Relaxed point defects in PdTi39N40 (I4)

Each is one defect in a periodic cell, named by the atoms that it adds and removes. Nearby atoms may have rearranged, and its site needn't be the most stable one. Unless it was free, the lattice is the bulk crystal's, which may come from another functional.

One N vacancy (N39PdTi39), relaxed in r2SCAN:
79
Lattice="-9.4814 0 0 0 -9.4814 0 4.7407 4.7407 8.4931" pbc="T T T"
N -3.796 -7.601 1.739
Ti -5.734 -6.663 1.721
N -0.96 -6.648 1.745
N -7.603 -5.706 1.738
Ti -2.852 -5.714 1.746
N -4.758 -4.757 1.714
Ti -0.004 -4.769 1.721
Ti -6.663 -3.803 1.727
N -1.896 -3.803 1.731
N 0.94 -2.852 1.734
N -5.7 -1.907 1.727
Ti -0.927 -1.881 1.686
N -2.836 -0.957 1.732
Ti -7.622 -0.927 1.689
Ti -4.737 -0.009 1.74
N -6.637 0.935 1.743
Ti -1.848 0.912 1.696
Ti -3.786 -2.846 1.751
N -0.009 -0.027 1.838
Ti 0.938 -7.587 1.881
Ti -4.748 -4.767 3.795
Ti -1.888 -3.808 3.849
N -3.797 -2.856 3.824
Ti -5.71 -1.904 3.846
N -5.696 -6.65 3.86
Ti -0.969 -6.645 3.874
N -2.854 -5.697 3.868
Ti 1.903 -5.683 3.866
N -0.001 -4.754 3.859
N -6.639 -3.799 3.863
Ti 0.939 -2.849 3.859
N -0.955 -1.91 3.859
N 1.887 -0.956 3.851
Ti -2.838 -0.942 3.854
N -4.742 -0.013 3.861
Ti -0.007 -0.027 3.924
Ti -6.629 0.932 3.87
N -1.898 0.941 3.856
Ti -3.802 1.892 3.86
N 0.943 1.884 3.895
Ti -3.803 -2.846 5.839
N -4.75 -4.768 5.881
Ti -2.881 -5.667 6.03
N 1.905 -5.697 5.987
Ti 0.004 -4.75 5.98
N -1.896 -3.806 5.977
Ti 2.893 -3.828 6.024
N 0.944 -2.86 5.98
N -5.7 -1.908 5.975
Ti -0.993 -1.922 5.998
N -2.862 -0.965 5.981
Ti 1.889 -0.973 5.974
Ti -4.745 -0.029 5.998
N -0.017 -0.016 6.005
Ti -1.923 0.938 5.993
N 2.845 0.937 5.988
N -3.801 1.889 5.986
Ti 0.954 1.895 5.969
N -0.959 2.833 5.993
Ti -5.668 2.86 6.034
N 0.019 -4.779 8.106
Pd -4.291 -3.853 8.106
Ti -1.787 -3.858 8.106
N 2.754 -3.779 8.106
Ti 0.901 -2.828 8.106
N -0.989 -1.92 8.106
Ti 3.664 -1.852 8.106
N 1.86 -0.964 8.106
Ti -2.83 -0.913 8.106
N -4.755 -0.018 8.106
Ti -0.001 -0.046 8.106
N -1.91 0.924 8.106
Ti 2.808 0.913 8.106
Ti -3.834 1.927 8.106
N 0.959 1.875 8.106
Ti -0.915 2.78 8.106
N 3.756 2.781 8.106
N -2.771 3.719 8.106
Ti 1.947 3.8 8.106
